Relaxed point defects in Zn2Ti3O8 (P4332)

Each is one defect in a periodic cell, named by the atoms that it adds and removes. Nearby atoms may have rearranged, and its site needn't be the most stable one. Unless it was free, the lattice is the bulk crystal's, which may come from another functional.

One interstitial N atom (NO64Ti24Zn16, charge +3), loosely relaxed in HSE06:
105
Lattice="8.3751 8.3751 0 8.3751 0 -8.3751 0 8.3751 -8.3751" pbc="T T T"
Zn 14.576 14.741 -14.712
Zn 10.475 10.576 -14.596
Ti 7.4 9.428 -13.73
O 13.479 13.48 -13.715
Ti 13.713 11.684 -13.646
O 7.191 7.476 -13.46
O 9.252 9.534 -13.516
O 11.685 11.665 -13.472
Ti 11.499 13.744 -13.494
O 7.488 9.28 -11.687
O 11.373 9.583 -11.714
O 13.487 11.397 -11.669
O 11.409 13.464 -11.669
Ti 7.313 7.237 -11.638
Ti 9.539 9.26 -11.622
O 9.557 11.418 -11.494
Ti 11.695 11.506 -11.475
O 7.456 5.419 -11.354
O 9.296 7.47 -11.427
O 5.39 7.479 -11.331
Zn 6.312 10.414 -10.575
Zn 10.444 6.219 -10.446
Zn 14.684 10.495 -10.424
Zn 10.452 14.594 -10.395
O 9.329 9.633 -9.682
Ti 9.423 11.471 -9.682
O 7.476 11.7 -9.653
Ti 13.497 7.361 -9.557
O 11.331 11.647 -9.619
O 7.49 3.339 -9.52
O 7.211 7.228 -9.548
Ti 5.188 7.362 -9.505
Ti 7.247 5.169 -9.403
Ti 7.18 13.526 -9.4
Ti 9.435 3.092 -9.325
O 9.294 5.129 -9.281
O 5.411 5.426 -9.264
O 3.334 7.212 -9.252
O 11.677 7.204 -9.302
O 13.716 9.28 -9.282
O 5.412 9.322 -9.217
O 9.312 13.421 -9.186
Zn 8.546 8.259 -8.609
Zn 16.66 8.398 -8.459
Zn 4.133 4.245 -8.369
Zn 12.495 4.287 -8.34
O 9.557 3.327 -7.494
O 7.504 5.406 -7.456
O 13.469 7.471 -7.505
O 7.455 13.771 -7.488
O 9.611 7.206 -7.445
O 1.187 7.286 -7.421
O 5.109 7.552 -7.432
Ti 13.597 9.529 -7.44
Ti 5.024 9.592 -7.434
O 9.122 11.206 -7.398
Ti 3.107 7.389 -7.335
Ti 11.46 7.401 -7.34
O 3.222 9.302 -7.253
O 7.588 9.723 -7.286
N 7.884 10.963 -7.341
O 7.16 0.935 -7.184
O 5.084 2.983 -7.223
Ti 9.333 5.266 -7.238
O 2.94 5.38 -7.247
O 11.391 5.393 -7.172
O 11.658 9.251 -7.231
O 5.095 11.413 -7.186
Ti 9.283 13.868 -7.246
Zn 6.244 6.356 -6.307
Zn 10.614 10.302 -6.05
O 1.167 5.073 -5.467
O 5.437 9.553 -5.478
O 5.36 1.195 -5.398
O 5.062 5.077 -5.417
O 9.58 5.148 -5.396
O 3.278 7.157 -5.422
O 11.655 7.187 -5.375
Ti 5.321 3.242 -5.277
O 7.149 2.998 -5.159
Ti 3.125 5.301 -5.18
O 3.261 3.28 -5.133
O 7.211 7.53 -5.054
Ti 7.385 9.439 -4.994
O 9.223 9.532 -4.997
O 7.163 11.386 -5.024
Zn 8.369 4.178 -4.254
Zn 4.267 8.412 -4.274
Zn 4.272 0.044 -4.236
Zn 0.076 4.176 -4.108
O 3.007 5.098 -3.351
O 3.016 1.194 -3.261
O 5.068 3.033 -3.327
Ti 7.358 7.162 -3.196
O 7.445 9.303 -3.182
Ti 9.602 9.323 -3.056
O 1.207 3.001 -2.994
Ti 3.25 3.177 -3.042
O 7.472 5.372 -3.004
O 5.4 7.45 -3.006
O 9.282 7.489 -2.959
O 0.956 1.239 -1.164
O 3.013 3.298 -1.22
O 7.201 7.179 -1.2
O 5.384 5.382 -0.959

One interstitial N atom (NO64Ti24Zn16, charge +2, atomic moments summing to 0.8 μB), loosely relaxed in HSE06:
105
Lattice="8.3751 8.3751 0 8.3751 0 -8.3751 0 8.3751 -8.3751" pbc="T T T"
Zn 14.575 14.723 -14.711
Zn 10.485 10.566 -14.606
Ti 7.4 9.426 -13.727
O 13.475 13.463 -13.709
Ti 13.694 11.654 -13.6
O 7.185 7.47 -13.461
O 9.248 9.536 -13.524
O 11.669 11.659 -13.463
Ti 11.504 13.736 -13.499
Zn 8.392 12.531 -12.587
O 7.474 9.279 -11.692
O 11.364 9.565 -11.705
O 11.4 13.461 -11.668
Ti 7.315 7.243 -11.637
Ti 9.534 9.265 -11.616
O 13.443 11.384 -11.639
O 9.287 7.463 -11.454
O 9.562 11.387 -11.46
O 7.452 5.421 -11.354
Ti 11.641 11.507 -11.447
O 5.383 7.487 -11.331
Zn 6.305 10.411 -10.576
Zn 14.707 10.473 -10.466
Zn 10.433 6.236 -10.443
Zn 10.449 14.599 -10.397
O 9.302 9.585 -9.689
O 7.481 11.725 -9.731
Ti 13.504 7.357 -9.55
Ti 9.391 11.417 -9.582
O 11.313 11.636 -9.593
O 7.488 3.336 -9.53
O 7.208 7.223 -9.549
Ti 5.19 7.363 -9.503
Ti 7.247 5.168 -9.406
Ti 7.212 13.539 -9.44
Ti 9.437 3.09 -9.33
O 9.293 5.127 -9.284
O 5.41 5.418 -9.271
O 3.336 7.213 -9.253
O 11.683 7.204 -9.304
O 13.729 9.282 -9.283
O 5.422 9.32 -9.212
O 9.312 13.434 -9.209
Zn 8.441 8.319 -8.506
Zn 16.67 8.384 -8.454
Zn 4.135 4.242 -8.37
Zn 12.512 4.289 -8.338
O 9.56 3.324 -7.498
O 7.506 5.397 -7.458
O 9.608 7.203 -7.458
O 13.471 7.469 -7.5
O 9.201 11.229 -7.494
O 7.463 13.787 -7.504
O 1.2 7.263 -7.43
O 5.123 7.539 -7.433
Ti 13.597 9.524 -7.443
Ti 5.067 9.588 -7.417
Ti 3.112 7.395 -7.337
Ti 11.45 7.412 -7.34
N 7.851 11.009 -7.318
Ti 9.283 13.828 -7.263
O 7.163 0.928 -7.183
O 5.089 2.982 -7.222
Ti 9.338 5.266 -7.237
O 2.948 5.373 -7.246
O 11.392 5.393 -7.175
O 3.247 9.295 -7.244
O 11.66 9.254 -7.223
O 7.575 9.645 -7.195
O 5.081 11.404 -7.17
Zn 6.25 6.349 -6.306
Zn 10.548 10.414 -6.169
O 1.169 5.062 -5.472
O 5.426 9.556 -5.456
O 5.363 1.197 -5.398
O 5.07 5.077 -5.408
O 9.579 5.135 -5.397
O 3.281 7.154 -5.423
O 11.656 7.181 -5.375
Ti 5.32 3.241 -5.273
Ti 3.127 5.296 -5.18
O 7.152 3.001 -5.148
O 3.264 3.278 -5.134
O 7.224 7.543 -5.079
Ti 7.436 9.47 -5.089
O 9.267 9.561 -4.997
O 7.13 11.38 -4.92
Zn 4.265 8.414 -4.273
Zn 4.254 0.058 -4.241
Zn 0.083 4.184 -4.104
O 3.001 5.105 -3.352
O 5.067 3.039 -3.325
O 3.022 1.202 -3.236
Ti 7.357 7.216 -3.228
O 7.474 9.294 -3.212
Ti 9.595 9.328 -3.067
O 1.211 3.011 -2.988
Ti 3.245 3.174 -3.044
O 7.485 5.412 -3.027
O 5.402 7.456 -3.007
O 9.3 7.497 -2.973
O 0.954 1.24 -1.16
O 3.019 3.307 -1.219
O 7.205 7.19 -1.212
O 5.403 5.385 -0.963

One interstitial N atom (NO64Ti24Zn16, charge +1, atomic moments summing to 1.5 μB), loosely relaxed in HSE06:
105
Lattice="8.3751 8.3751 0 8.3751 0 -8.3751 0 8.3751 -8.3751" pbc="T T T"
Zn 14.611 14.703 -14.698
Zn 10.452 10.581 -14.582
Ti 7.391 9.434 -13.697
O 13.474 13.463 -13.697
Ti 13.676 11.64 -13.609
O 9.239 9.549 -13.476
O 11.638 11.672 -13.455
Ti 11.509 13.718 -13.498
O 7.193 7.476 -13.441
Zn 8.425 4.174 -12.489
Zn 8.412 12.519 -12.521
O 7.458 9.293 -11.655
O 11.359 9.569 -11.687
O 13.434 11.378 -11.672
O 11.396 13.478 -11.664
Ti 7.296 7.252 -11.614
Ti 9.531 9.358 -11.565
O 7.441 5.422 -11.359
O 9.569 11.391 -11.404
Ti 11.601 11.529 -11.426
O 5.37 7.476 -11.331
O 9.261 7.521 -11.3
Zn 6.321 10.429 -10.517
Zn 14.664 10.473 -10.465
Zn 10.456 6.22 -10.446
Zn 10.417 14.623 -10.423
O 7.157 7.212 -9.558
O 9.357 9.636 -9.612
O 7.481 11.705 -9.593
O 11.376 11.665 -9.592
O 7.46 3.335 -9.537
Ti 5.14 7.37 -9.486
Ti 13.509 7.354 -9.529
Ti 7.219 5.163 -9.407
Ti 7.229 13.521 -9.413
Ti 9.417 3.089 -9.338
O 9.277 5.13 -9.288
O 5.391 5.414 -9.258
O 3.297 7.201 -9.262
O 11.687 7.197 -9.274
O 5.251 9.339 -9.279
Ti 9.435 11.457 -9.348
O 9.278 13.49 -9.282
O 13.724 9.292 -9.247
Zn 8.695 8.065 -8.807
Zn 12.481 4.321 -8.368
Zn 4.139 4.244 -8.328
O 9.53 3.314 -7.5
O 7.497 5.403 -7.462
O 9.657 7.14 -7.458
O 1.182 7.176 -7.451
O 13.484 7.467 -7.465
O 5.096 7.58 -7.458
Ti 4.934 9.62 -7.474
O 9.555 11.665 -7.502
O 7.475 13.711 -7.466
Ti 13.601 9.529 -7.409
N 7.111 9.989 -7.442
Ti 2.999 7.373 -7.342
Ti 11.483 7.409 -7.29
O 7.174 0.931 -7.157
O 5.103 2.985 -7.188
Ti 9.33 5.241 -7.215
O 2.991 5.385 -7.196
O 7.839 9.009 -7.166
O 3.127 9.277 -7.234
O 11.661 9.253 -7.18
O 4.949 11.428 -7.163
Ti 9.305 13.588 -7.226
O 11.393 5.37 -7.145
Zn 6.235 6.4 -6.343
Zn 10.511 10.516 -6.231
O 5.397 9.566 -5.482
O 5.368 1.204 -5.367
O 1.194 5.113 -5.396
O 5.096 5.097 -5.39
O 9.561 5.128 -5.381
O 3.265 7.174 -5.397
O 11.653 7.179 -5.351
Ti 5.327 3.265 -5.244
Ti 3.151 5.338 -5.15
O 7.159 3.009 -5.117
O 3.283 3.293 -5.099
Ti 7.421 9.47 -5.11
O 7.141 11.404 -5.053
O 7.174 7.528 -5.033
O 9.256 9.618 -5.015
Zn 4.263 8.439 -4.277
Zn 4.248 0.067 -4.224
O 5.076 3.046 -3.29
O 3.044 5.111 -3.317
O 7.443 9.331 -3.25
O 2.999 1.207 -3.236
Ti 7.334 7.21 -3.207
Ti 3.252 3.171 -3.052
Ti 9.566 9.356 -3.092
O 1.193 3.028 -2.99
O 7.445 5.405 -3.009
O 5.378 7.484 -2.98
O 9.268 7.522 -3.002
O 0.91 1.243 -1.175
O 2.989 3.304 -1.219
O 7.192 7.202 -1.189
O 5.402 5.399 -0.945
Zn 8.317 8.349 -0.041

One interstitial N atom (NO64Ti24Zn16, atomic moments summing to 0.8 μB), loosely relaxed in HSE06:
105
Lattice="8.3751 8.3751 0 8.3751 0 -8.3751 0 8.3751 -8.3751" pbc="T T T"
Zn 14.604 14.685 -14.69
Zn 10.475 10.573 -14.58
Ti 7.388 9.438 -13.696
O 13.46 13.465 -13.684
Ti 13.705 11.616 -13.562
O 9.236 9.554 -13.475
Ti 11.524 13.707 -13.498
O 7.192 7.48 -13.446
O 11.621 11.679 -13.439
Zn 8.405 12.545 -12.517
O 7.449 9.294 -11.656
O 11.342 9.577 -11.661
O 11.382 13.489 -11.659
Ti 7.29 7.247 -11.616
Ti 9.519 9.366 -11.56
O 13.42 11.403 -11.63
O 7.443 5.423 -11.365
O 9.551 11.399 -11.398
Ti 11.587 11.543 -11.423
O 5.364 7.473 -11.341
O 9.262 7.522 -11.312
Zn 6.324 10.43 -10.502
Zn 14.701 10.439 -10.515
Zn 10.453 6.22 -10.443
Zn 10.41 14.641 -10.423
O 7.156 7.205 -9.572
O 9.351 9.637 -9.61
O 7.473 11.714 -9.58
O 11.357 11.67 -9.586
O 7.457 3.328 -9.542
Ti 5.14 7.383 -9.487
Ti 13.522 7.354 -9.526
Ti 7.217 5.153 -9.413
Ti 7.241 13.546 -9.439
Ti 9.417 3.08 -9.341
O 9.278 5.121 -9.295
O 5.394 5.409 -9.259
O 3.303 7.202 -9.261
O 11.698 7.192 -9.278
O 5.242 9.333 -9.29
O 13.729 9.299 -9.25
Ti 9.417 11.455 -9.336
O 9.281 13.496 -9.282
Zn 8.677 8.067 -8.8
Zn 12.497 4.313 -8.367
Zn 4.133 4.249 -8.333
O 9.541 3.306 -7.499
O 7.504 5.39 -7.47
O 9.682 7.114 -7.488
O 1.193 7.188 -7.452
O 13.489 7.47 -7.462
O 5.1 7.57 -7.463
Ti 5.01 9.642 -7.462
O 9.542 11.672 -7.499
O 7.485 13.737 -7.472
Ti 13.606 9.534 -7.418
Ti 3.02 7.405 -7.329
Ti 11.489 7.404 -7.29
O 7.176 0.94 -7.156
O 5.102 2.988 -7.191
Ti 9.341 5.23 -7.22
O 2.995 5.387 -7.194
O 7.892 8.865 -7.153
O 3.152 9.274 -7.223
O 11.665 9.252 -7.193
N 7.058 9.867 -7.227
O 4.981 11.431 -7.158
Ti 9.311 13.612 -7.229
O 11.408 5.359 -7.143
Zn 6.229 6.376 -6.36
Zn 10.519 10.524 -6.242
O 5.365 1.203 -5.368
O 1.191 5.124 -5.398
O 5.096 5.09 -5.389
O 9.557 5.134 -5.39
O 3.264 7.172 -5.385
O 11.65 7.179 -5.357
O 5.317 9.592 -5.409
Ti 7.438 9.437 -5.342
Ti 5.324 3.259 -5.239
Ti 3.145 5.335 -5.152
O 7.158 3.015 -5.113
O 3.286 3.294 -5.101
O 7.147 7.499 -5.049
O 9.278 9.651 -5.023
O 7.127 11.447 -5.034
Zn 4.243 8.443 -4.255
Zn 4.227 0.075 -4.218
Zn 0.055 4.169 -4.121
O 5.077 3.041 -3.289
O 3.04 5.107 -3.32
O 7.456 9.318 -3.286
O 2.979 1.217 -3.243
Ti 7.329 7.277 -3.229
Ti 9.507 9.37 -3.135
O 1.195 3.045 -2.98
Ti 3.245 3.151 -3.049
O 7.457 5.438 -3.003
O 5.367 7.484 -2.973
O 9.276 7.529 -3.016
O 0.903 1.248 -1.18
O 3.001 3.295 -1.216
O 7.192 7.217 -1.186
O 5.41 5.4 -0.945
Zn 8.325 8.354 -0.04

One interstitial N atom (NO64Ti24Zn16, charge -1), loosely relaxed in HSE06:
105
Lattice="8.3751 8.3751 0 8.3751 0 -8.3751 0 8.3751 -8.3751" pbc="T T T"
Zn 14.611 14.713 -14.717
Zn 10.328 10.739 -14.443
Ti 7.383 9.408 -13.688
O 13.472 13.475 -13.727
Ti 13.726 11.629 -13.619
O 7.202 7.474 -13.452
Ti 11.53 13.734 -13.511
O 9.21 9.561 -13.435
O 11.668 11.707 -13.445
Zn 8.401 12.547 -12.508
O 13.45 11.415 -11.651
O 11.39 13.492 -11.687
Ti 7.324 7.231 -11.604
O 7.456 9.276 -11.646
O 11.343 9.594 -11.65
Ti 9.503 9.338 -11.502
O 7.47 5.398 -11.389
O 5.396 7.429 -11.367
O 9.293 7.508 -11.397
O 9.56 11.405 -11.39
Ti 11.619 11.538 -11.423
Zn 6.336 10.435 -10.512
Zn 14.722 10.44 -10.526
Zn 10.436 6.237 -10.442
Zn 10.406 14.621 -10.44
O 7.494 3.318 -9.561
O 7.231 7.168 -9.58
O 9.288 9.613 -9.571
O 7.469 11.712 -9.566
O 11.369 11.67 -9.591
Ti 13.519 7.346 -9.521
Ti 5.156 7.365 -9.507
Ti 7.246 5.154 -9.431
Ti 7.232 13.541 -9.427
Ti 9.438 3.052 -9.345
O 9.304 5.115 -9.282
O 5.444 5.36 -9.273
O 3.368 7.079 -9.348
O 11.683 7.22 -9.289
O 5.498 9.219 -9.29
O 13.743 9.3 -9.263
Ti 9.419 11.456 -9.34
O 9.272 13.49 -9.3
Zn 8.297 8.357 -8.437
Zn 12.512 4.248 -8.324
Zn 4.138 4.272 -8.336
N 3.266 9.268 -8.059
O 9.536 3.312 -7.511
O 7.508 5.381 -7.464
O 1.191 7.196 -7.467
O 9.592 7.217 -7.47
O 13.472 7.483 -7.471
O 9.547 11.675 -7.513
O 7.49 13.749 -7.485
Ti 3.05 7.485 -7.351
O 5.082 7.47 -7.42
Ti 5.085 9.519 -7.408
Ti 13.609 9.532 -7.432
Ti 9.332 5.281 -7.258
Ti 11.432 7.442 -7.338
Ti 9.34 13.649 -7.25
O 7.18 0.934 -7.157
O 5.104 2.984 -7.193
O 2.991 5.387 -7.211
O 11.386 5.404 -7.19
O 7.191 9.307 -7.174
O 11.66 9.276 -7.218
O 5.086 11.384 -7.163
O 3.225 9.311 -6.61
Zn 6.232 6.338 -6.328
Zn 10.507 10.531 -6.252
O 5.362 1.187 -5.372
O 1.182 5.115 -5.421
O 5.101 5.065 -5.372
O 9.573 5.092 -5.414
O 11.639 7.195 -5.382
Ti 7.405 9.432 -5.387
O 3.281 7.133 -5.326
O 5.415 9.59 -5.339
Ti 5.32 3.242 -5.234
Ti 3.138 5.343 -5.176
O 7.155 3.004 -5.099
O 3.284 3.267 -5.107
O 7.211 7.476 -5.077
O 9.258 9.571 -5.102
O 7.174 11.408 -5.132
Zn 4.236 0.053 -4.209
Zn 0.06 4.149 -4.156
Zn 4.228 8.45 -4.246
O 2.973 1.198 -3.258
O 5.071 3.023 -3.285
O 3.008 5.095 -3.331
O 7.463 9.298 -3.292
Ti 7.326 7.276 -3.245
Ti 9.502 9.351 -3.172
Ti 3.231 3.159 -3.069
O 1.191 3.017 -3.018
O 7.445 5.432 -3.004
O 5.373 7.48 -2.976
O 9.275 7.512 -3.028
O 0.859 1.238 -1.23
O 2.996 3.335 -1.243
O 7.184 7.211 -1.188
O 5.394 5.398 -0.926
Zn 8.33 8.35 -0.05

One interstitial N atom (NO64Ti24Zn16, charge -2, atomic moments summing to 0.8 μB), loosely relaxed in HSE06:
105
Lattice="8.3751 8.3751 0 8.3751 0 -8.3751 0 8.3751 -8.3751" pbc="T T T"
Zn 10.594 10.552 -14.665
Zn 14.618 14.7 -14.708
O 13.47 13.446 -13.77
Ti 7.439 9.443 -13.724
Ti 13.764 11.559 -13.714
O 7.207 7.494 -13.462
O 9.265 9.585 -13.494
O 11.622 11.681 -13.45
Ti 11.565 13.695 -13.529
Zn 8.49 4.214 -12.472
Zn 8.431 12.544 -12.535
O 7.453 9.314 -11.674
O 11.397 13.503 -11.701
Ti 7.317 7.272 -11.616
O 11.323 9.557 -11.632
O 13.373 11.388 -11.604
Ti 9.503 9.366 -11.537
Ti 11.613 11.531 -11.465
O 7.469 5.453 -11.376
O 5.38 7.486 -11.362
O 9.277 7.522 -11.397
O 9.523 11.383 -11.383
Zn 14.744 10.469 -10.607
Zn 6.317 10.431 -10.505
Zn 10.443 6.261 -10.449
Zn 10.427 14.605 -10.432
O 7.488 3.333 -9.571
O 7.186 7.204 -9.588
O 9.288 9.596 -9.572
O 11.349 11.672 -9.6
Ti 13.556 7.346 -9.518
Ti 5.136 7.385 -9.505
O 7.461 11.683 -9.536
Ti 9.425 3.057 -9.366
Ti 7.239 5.173 -9.433
Ti 7.245 13.519 -9.439
O 9.304 5.121 -9.316
O 5.412 5.39 -9.312
O 3.306 7.212 -9.32
O 11.708 7.206 -9.292
O 13.777 9.302 -9.279
Ti 9.434 11.434 -9.341
O 9.286 13.472 -9.296
O 5.38 9.288 -9.231
Zn 8.367 8.305 -8.463
Zn 4.146 4.244 -8.364
Zn 12.489 4.275 -8.381
O 9.564 3.303 -7.525
O 7.516 5.378 -7.498
O 1.206 7.163 -7.486
O 9.628 7.191 -7.483
O 5.039 7.433 -7.492
O 13.496 7.489 -7.468
Ti 13.627 9.53 -7.451
O 9.581 11.662 -7.516
O 7.509 13.769 -7.484
Ti 9.357 5.241 -7.253
Ti 3.06 7.426 -7.349
Ti 11.449 7.429 -7.337
Ti 5.337 9.543 -7.334
Ti 9.332 13.615 -7.256
O 7.206 0.942 -7.182
O 5.126 2.99 -7.214
O 3.003 5.347 -7.202
O 11.385 5.401 -7.205
O 3.237 9.191 -7.194
O 11.677 9.275 -7.225
O 4.655 11.269 -7.201
O 7.122 8.828 -7.132
N 6.875 11.066 -6.488
Zn 6.281 6.412 -6.376
Zn 10.512 10.513 -6.246
O 5.386 1.205 -5.399
O 1.194 5.102 -5.418
O 5.112 5.082 -5.405
O 9.572 5.121 -5.427
O 3.239 7.141 -5.371
O 11.663 7.178 -5.397
Ti 7.377 9.565 -5.36
Ti 5.341 3.254 -5.26
O 5.294 9.484 -5.305
Ti 3.161 5.322 -5.183
O 7.175 3.02 -5.137
O 3.3 3.271 -5.123
O 9.267 9.568 -5.092
O 7.209 7.401 -5.024
O 7.112 11.346 -4.495
Zn 4.249 0.065 -4.261
Zn 4.188 8.378 -4.195
O 2.994 1.197 -3.285
O 5.087 3.029 -3.305
O 3.014 5.096 -3.338
Ti 7.343 7.253 -3.266
O 7.497 9.224 -3.247
Ti 9.513 9.318 -3.188
Ti 3.241 3.137 -3.075
O 1.219 3.002 -3.012
O 7.476 5.387 -2.978
O 5.367 7.427 -2.966
O 9.318 7.491 -3.03
O 2.999 3.291 -1.258
O 0.933 1.228 -1.199
O 7.193 7.188 -1.167
O 5.408 5.381 -0.921
Zn 8.347 8.334 -0.067

One interstitial N atom (NO64Ti24Zn16, charge -3), loosely relaxed in HSE06:
105
Lattice="8.3751 8.3751 0 8.3751 0 -8.3751 0 8.3751 -8.3751" pbc="T T T"
Zn 10.666 10.603 -14.701
Zn 14.617 14.702 -14.698
O 13.47 13.444 -13.765
Ti 7.461 9.457 -13.729
Ti 13.76 11.53 -13.743
O 7.225 7.503 -13.475
O 9.281 9.613 -13.5
Ti 11.579 13.703 -13.511
O 11.597 11.703 -13.394
Zn 12.543 8.357 -12.546
Zn 8.44 12.559 -12.534
O 7.456 9.32 -11.688
O 11.395 13.525 -11.683
Ti 7.327 7.27 -11.626
O 11.32 9.556 -11.609
Ti 9.504 9.38 -11.547
O 13.345 11.402 -11.544
O 7.487 5.458 -11.386
O 5.391 7.482 -11.376
O 9.286 7.53 -11.406
O 9.509 11.386 -11.371
Ti 11.606 11.545 -11.446
Zn 14.787 10.512 -10.665
Zn 10.455 6.269 -10.458
Zn 6.32 10.43 -10.516
Zn 10.412 14.603 -10.412
O 7.508 3.345 -9.57
O 7.196 7.207 -9.604
O 9.282 9.593 -9.572
O 11.324 11.68 -9.569
Ti 5.138 7.4 -9.509
Ti 13.57 7.36 -9.507
O 7.456 11.683 -9.545
Ti 9.437 3.065 -9.373
Ti 7.252 5.186 -9.438
Ti 7.241 13.511 -9.429
O 9.322 5.136 -9.321
O 5.426 5.387 -9.324
O 3.311 7.207 -9.335
O 11.718 7.215 -9.288
O 5.392 9.286 -9.253
O 13.801 9.311 -9.283
Ti 9.424 11.428 -9.323
O 9.278 13.467 -9.28
Zn 8.368 8.314 -8.462
Zn 4.158 4.251 -8.372
Zn 12.507 4.275 -8.365
O 9.567 3.322 -7.532
O 7.531 5.384 -7.508
O 1.195 7.138 -7.493
O 9.645 7.199 -7.489
O 5.025 7.412 -7.512
O 13.508 7.499 -7.459
Ti 13.644 9.54 -7.461
O 9.538 11.645 -7.496
O 7.494 13.732 -7.46
Ti 3.073 7.421 -7.356
Ti 9.372 5.252 -7.255
Ti 11.458 7.436 -7.333
Ti 5.375 9.585 -7.335
O 7.222 0.956 -7.188
O 5.142 2.999 -7.222
O 2.993 5.319 -7.2
O 11.393 5.418 -7.196
O 3.164 9.157 -7.214
O 11.69 9.286 -7.229
Ti 9.321 13.615 -7.244
O 7.144 8.659 -7.084
O 4.445 11.267 -7.137
N 6.659 10.864 -6.662
Zn 6.313 6.462 -6.405
Zn 10.515 10.509 -6.246
O 5.401 1.215 -5.404
O 1.193 5.095 -5.407
O 5.121 5.09 -5.424
O 9.576 5.137 -5.426
O 3.235 7.131 -5.369
O 11.67 7.191 -5.392
Ti 7.337 9.568 -5.394
Ti 5.352 3.268 -5.268
O 5.267 9.456 -5.27
Ti 3.167 5.315 -5.194
O 7.187 3.034 -5.142
O 3.31 3.269 -5.132
O 9.252 9.585 -5.097
O 7.21 7.356 -4.978
O 7.076 11.328 -4.45
Zn 4.264 0.077 -4.263
Zn 0.084 4.18 -4.13
O 3.001 1.205 -3.295
O 5.097 3.04 -3.315
O 3.029 5.1 -3.343
Ti 7.355 7.26 -3.24
O 7.513 9.207 -3.224
Ti 9.511 9.325 -3.21
Ti 3.246 3.142 -3.08
O 1.228 3.01 -3.019
O 7.49 5.383 -2.954
O 9.335 7.497 -3.025
O 5.367 7.419 -2.948
O 3.01 3.304 -1.269
O 0.949 1.239 -1.202
O 7.199 7.182 -1.137
O 5.406 5.382 -0.91
Zn 8.371 8.345 -0.065
